Relaxed structures: P63/mmc YSF(10-10) on P-4m2 AlGaAs2(100) [zincblende (110)]

1 cell of YSF(10-10) on 3 of AlGaAs2(100), with [1-210] along [010]; the film is strained by +1.8% and −0.8% in the plane and +0.1% along its normal. The learned potential PET-MAD placed the film on the substrate, for up to three pairs of terminations. DFT then relaxed up to 6 Å on each side of the interface, with the rest of the substrate held and the rest of the film rigid, and the same atoms of each slab alone.

The interface (18 Al, 36 As, 24 F, 18 Ga, 24 S and 24 Y atoms), relaxed in r2SCAN+rVV10:
144
Lattice="3.9959 0 0 0 17.0156 0 0 0 60.48" pbc="T T F"
As 1.995 4.082 7.79
As 1.995 9.754 7.79
As 1.995 15.426 7.79
Ga 3.993 5.254 8.482
Ga 3.993 10.925 8.482
Ga 3.993 16.597 8.482
Al 1.998 2.847 9.922
Al 1.998 8.518 9.922
Al 1.998 14.19 9.922
As 3.994 1.431 10.04
As 3.994 7.103 10.04
As 3.994 12.775 10.04
As 2.001 4.216 11.994
Ga 0.004 5.654 12.038
As 2.001 9.888 11.994
Ga 0.004 11.325 12.038
As 2.001 15.56 11.994
Ga 0.004 16.997 12.038
As 0 1.421 14.016
Al 1.998 2.836 14.016
As 0 7.093 14.016
Al 1.998 8.508 14.016
As 0 12.765 14.016
Al 1.998 14.18 14.016
Ga 0 0 16.014
As 1.998 4.251 16.014
Ga 0 5.672 16.014
As 1.998 9.923 16.014
Ga 0 11.344 16.014
As 1.998 15.595 16.014
As 0 1.421 18.012
Al 1.998 2.836 18.012
As 0 7.093 18.012
Al 1.998 8.508 18.012
As 0 12.765 18.012
Al 1.998 14.18 18.012
Ga 0 0 20.01
As 1.998 4.251 20.01
Ga 0 5.672 20.01
As 1.998 9.923 20.01
Ga 0 11.344 20.01
As 1.998 15.595 20.01
As 0 1.421 22.008
Al 1.998 2.836 22.008
As 0 7.093 22.008
Al 1.998 8.508 22.008
As 0 12.765 22.008
Al 1.998 14.18 22.008
Ga 0 0 24.006
As 1.998 4.251 24.006
Ga 0 5.672 24.006
As 1.998 9.923 24.006
Ga 0 11.344 24.006
As 1.998 15.595 24.006
As 3.994 1.399 26.037
Al 1.996 2.82 25.99
As 3.993 7.101 26.014
Al 1.995 8.505 25.978
As 3.994 12.72 26.035
Al 1.996 14.158 25.992
As 1.994 4.339 27.945
As 1.993 9.908 27.98
As 1.994 15.55 27.985
Ga 3.992 5.741 28.065
Ga 3.991 11.344 28.109
Ga 3.992 16.966 28.053
Al 1.993 8.185 29.64
Al 1.992 13.876 29.795
Al 1.991 2.904 29.867
As 3.989 1.413 30.029
As 3.99 12.521 30.194
As 3.991 6.986 30.285
S 1.985 15.277 31.58
S 1.988 3.894 31.919
Y 1.99 0.888 32.358
Y 3.985 5.434 33.011
F 3.983 16.655 33.006
F 3.982 9.672 33.236
Y 3.983 14.361 33.151
F 3.983 1.936 33.328
S 1.987 6.979 34.104
S 1.985 12.667 34.158
Y 1.984 9.864 34.343
F 1.985 0.72 34.495
S 3.983 4.114 35.404
Y 3.983 1.308 35.518
F 3.982 10.26 35.561
S 3.983 15.492 35.664
F 1.985 9.341 36.538
F 1.985 1.689 36.616
Y 1.985 5.535 36.568
Y 1.985 13.947 36.605
F 3.983 1.218 37.772
S 3.983 6.948 37.773
Y 3.983 9.726 37.768
S 3.983 12.506 37.773
Y 1.985 1.219 38.935
S 1.987 3.998 38.926
F 1.985 9.726 38.93
S 1.983 15.456 38.927
F 3.983 1.22 40.097
Y 3.983 5.473 40.096
F 3.983 9.727 40.097
Y 3.983 13.981 40.095
F 1.985 1.218 41.264
S 1.985 6.948 41.265
Y 1.985 9.726 41.26
S 1.986 12.506 41.265
Y 3.983 1.219 42.427
S 3.985 3.998 42.418
F 3.983 9.726 42.422
S 3.981 15.456 42.419
F 1.985 1.22 43.589
Y 1.985 5.473 43.588
F 1.985 9.727 43.589
Y 1.985 13.981 43.587
F 3.983 1.218 44.756
S 3.983 6.948 44.757
Y 3.983 9.726 44.752
S 3.983 12.506 44.757
Y 1.985 1.219 45.919
S 1.987 3.998 45.91
F 1.985 9.726 45.914
S 1.983 15.456 45.911
F 3.984 0.829 47.127
Y 3.985 5.429 47.09
F 3.983 9.534 47.133
Y 3.984 14.054 47.088
F 1.988 1.713 48.131
S 1.987 6.965 48.098
S 1.986 12.512 48.132
Y 1.985 9.744 48.236
Y 3.979 1.285 49.338
F 3.982 10.192 49.439
S 3.986 4.087 49.544
S 3.984 15.469 49.494
F 1.983 9.122 50.37
F 1.985 1.15 50.477
Y 1.987 5.848 50.507
Y 1.99 13.75 50.493
Y 3.986 9.705 51.645
S 3.99 12.518 51.698
S 3.985 6.951 51.825
F 1.989 9.872 52.684

The strained slab of P63/mmc YSF(10-10) alone (24 F, 24 S and 24 Y atoms), relaxed in r2SCAN+rVV10:
72
Lattice="3.9959 0 0 0 17.0156 0 0 0 35.84" pbc="T T F"
F 3.979 1.362 7.095
S 1.981 15.462 7.933
Y 1.98 1.196 8.133
S 1.982 3.988 8.083
Y 3.979 14.363 9.248
Y 3.979 5.245 9.258
F 3.979 9.657 9.309
F 3.979 0.621 9.4
S 1.981 12.604 10.224
F 1.981 1.659 10.338
S 1.981 6.954 10.272
Y 1.98 9.795 10.434
Y 3.978 1.234 11.537
S 3.978 3.999 11.612
F 3.979 10.216 11.641
S 3.978 15.478 11.663
F 1.98 1.044 12.638
F 1.98 9.34 12.641
Y 1.98 5.543 12.665
Y 1.98 13.93 12.665
F 3.978 1.213 13.847
S 3.977 6.942 13.847
Y 3.978 9.721 13.843
S 3.978 12.5 13.847
Y 1.98 1.213 15.01
S 1.982 3.992 15.001
F 1.98 9.72 15.005
S 1.978 15.45 15.001
F 3.978 1.214 16.172
Y 3.978 5.467 16.171
F 3.978 9.722 16.172
Y 3.978 13.975 16.17
F 1.98 1.213 17.339
S 1.979 6.942 17.34
Y 1.98 9.721 17.335
S 1.98 12.5 17.339
Y 3.978 1.213 18.502
S 3.98 3.992 18.493
F 3.978 9.72 18.497
S 3.976 15.45 18.493
F 1.98 1.214 19.664
Y 1.98 5.467 19.663
F 1.98 9.722 19.664
Y 1.98 13.975 19.662
F 3.978 1.213 20.831
S 3.977 6.942 20.832
Y 3.978 9.721 20.827
S 3.978 12.5 20.831
Y 1.98 1.213 21.994
S 1.982 3.992 21.985
F 1.98 9.72 21.989
S 1.978 15.45 21.985
F 3.978 0.824 23.202
Y 3.98 5.423 23.165
F 3.978 9.529 23.207
Y 3.979 14.048 23.163
F 1.983 1.707 24.206
S 1.982 6.959 24.173
S 1.981 12.506 24.207
Y 1.98 9.738 24.311
Y 3.974 1.28 25.413
F 3.977 10.186 25.514
S 3.981 4.081 25.619
S 3.979 15.463 25.569
F 1.978 9.116 26.444
F 1.98 1.144 26.552
Y 1.982 5.842 26.582
Y 1.985 13.745 26.568
Y 3.981 9.7 27.72
S 3.985 12.512 27.773
S 3.98 6.945 27.9
F 1.983 9.867 28.759

The interface (18 Al, 36 As, 24 F, 18 Ga, 24 S and 24 Y atoms), relaxed in r2SCAN+rVV10:
144
Lattice="3.9959 0 0 0 17.0156 0 0 0 60.48" pbc="T T F"
As 3.987 1.241 7.787
As 3.987 6.913 7.787
As 3.987 12.585 7.787
Al 1.989 2.427 8.444
Al 1.989 8.099 8.444
Al 1.989 13.771 8.444
Ga 0 0.022 9.934
Ga 0 5.694 9.934
Ga 0 11.366 9.934
As 1.997 4.26 10.026
As 1.997 9.932 10.026
As 1.997 15.604 10.026
As 3.993 1.405 12.001
Al 1.996 2.828 12.026
As 3.993 7.076 12.001
Al 1.996 8.499 12.026
As 3.993 12.748 12.001
Al 1.996 14.171 12.026
Ga 0 0 14.012
As 1.998 4.251 14.012
Ga 0 5.672 14.012
As 1.998 9.923 14.012
Ga 0 11.344 14.012
As 1.998 15.595 14.012
As 0 1.421 16.01
Al 1.998 2.836 16.01
As 0 7.093 16.01
Al 1.998 8.508 16.01
As 0 12.765 16.01
Al 1.998 14.18 16.01
Ga 0 0 18.007
As 1.998 4.251 18.007
Ga 0 5.672 18.007
As 1.998 9.923 18.007
Ga 0 11.344 18.007
As 1.998 15.595 18.007
As 0 1.421 20.005
Al 1.998 2.836 20.005
As 0 7.093 20.005
Al 1.998 8.508 20.005
As 0 12.765 20.005
Al 1.998 14.18 20.005
Ga 0 0 22.003
As 1.998 4.251 22.003
Ga 0 5.672 22.003
As 1.998 9.923 22.003
Ga 0 11.344 22.003
As 1.998 15.595 22.003
As 0 1.421 24.001
Al 1.998 2.836 24.001
As 0 7.093 24.001
Al 1.998 8.508 24.001
As 0 12.765 24.001
Al 1.998 14.18 24.001
Ga 3.995 5.649 25.944
As 1.997 4.234 26.01
As 1.997 9.947 26.026
Ga 3.995 11.369 25.997
As 1.996 15.559 26.049
Ga 3.994 16.992 26.003
As 3.994 7.196 27.833
As 3.993 1.386 28
Al 1.996 2.786 28.007
As 3.994 12.804 28.02
Al 1.997 8.595 28.093
Al 1.996 14.231 28.154
Ga 3.993 5.652 29.633
Ga 0.001 11.001 29.616
As 1.994 4.196 29.977
Ga 3.993 16.91 29.952
As 1.995 15.479 30.248
As 1.998 9.81 30.291
S 0.001 6.985 31.507
S 3.993 1.212 31.922
Y 3.987 4.111 32.342
F 2 5.437 32.922
Y 1.995 16.673 33.028
Y 1.999 7.726 33.115
F 1.996 12.403 33.219
F 1.996 3.145 33.314
S 0 9.433 34.116
S 3.993 15.129 34.162
Y 3.994 12.275 34.341
F 3.994 4.371 34.462
S 1.996 1.011 35.42
Y 1.995 3.805 35.521
S 1.996 6.621 35.644
F 1.996 11.873 35.555
F 3.994 12.766 36.544
F 3.993 3.463 36.611
Y 3.994 8.176 36.589
Y 3.994 16.591 36.569
F 1.996 3.89 37.772
S 1.996 9.62 37.772
Y 1.996 12.398 37.768
S 1.996 15.178 37.772
S 3.992 1.112 38.926
Y 3.994 3.891 38.934
S 0 6.67 38.926
F 3.994 12.397 38.93
F 1.996 3.892 40.097
Y 1.996 8.145 40.095
F 1.996 12.399 40.097
Y 1.996 16.652 40.095
F 3.994 3.89 41.264
S 3.994 9.62 41.264
Y 3.994 12.398 41.26
S 3.994 15.178 41.264
S 1.994 1.112 42.418
Y 1.996 3.891 42.426
S 1.998 6.67 42.418
F 1.996 12.397 42.422
F 3.994 3.892 43.589
Y 3.994 8.145 43.587
F 3.994 12.399 43.589
Y 3.994 16.652 43.587
F 1.996 3.89 44.756
S 1.996 9.62 44.756
Y 1.996 12.398 44.752
S 1.996 15.178 44.756
S 3.992 1.112 45.91
Y 3.994 3.891 45.919
S 0 6.67 45.91
F 3.994 12.397 45.914
F 1.997 3.501 47.127
Y 1.998 8.1 47.09
F 1.996 12.206 47.132
Y 1.997 16.725 47.087
F 0.001 4.384 48.131
S 0 9.637 48.098
S 3.995 15.183 48.132
Y 3.994 12.416 48.236
Y 1.992 3.957 49.338
F 1.995 12.864 49.438
S 1.997 1.125 49.494
S 2 6.759 49.544
F 3.992 11.794 50.369
F 3.994 3.821 50.476
Y 0 8.519 50.507
Y 0.003 16.422 50.492
Y 1.999 12.377 51.644
S 2.003 15.19 51.698
S 1.998 9.623 51.825
F 0.002 12.544 52.683
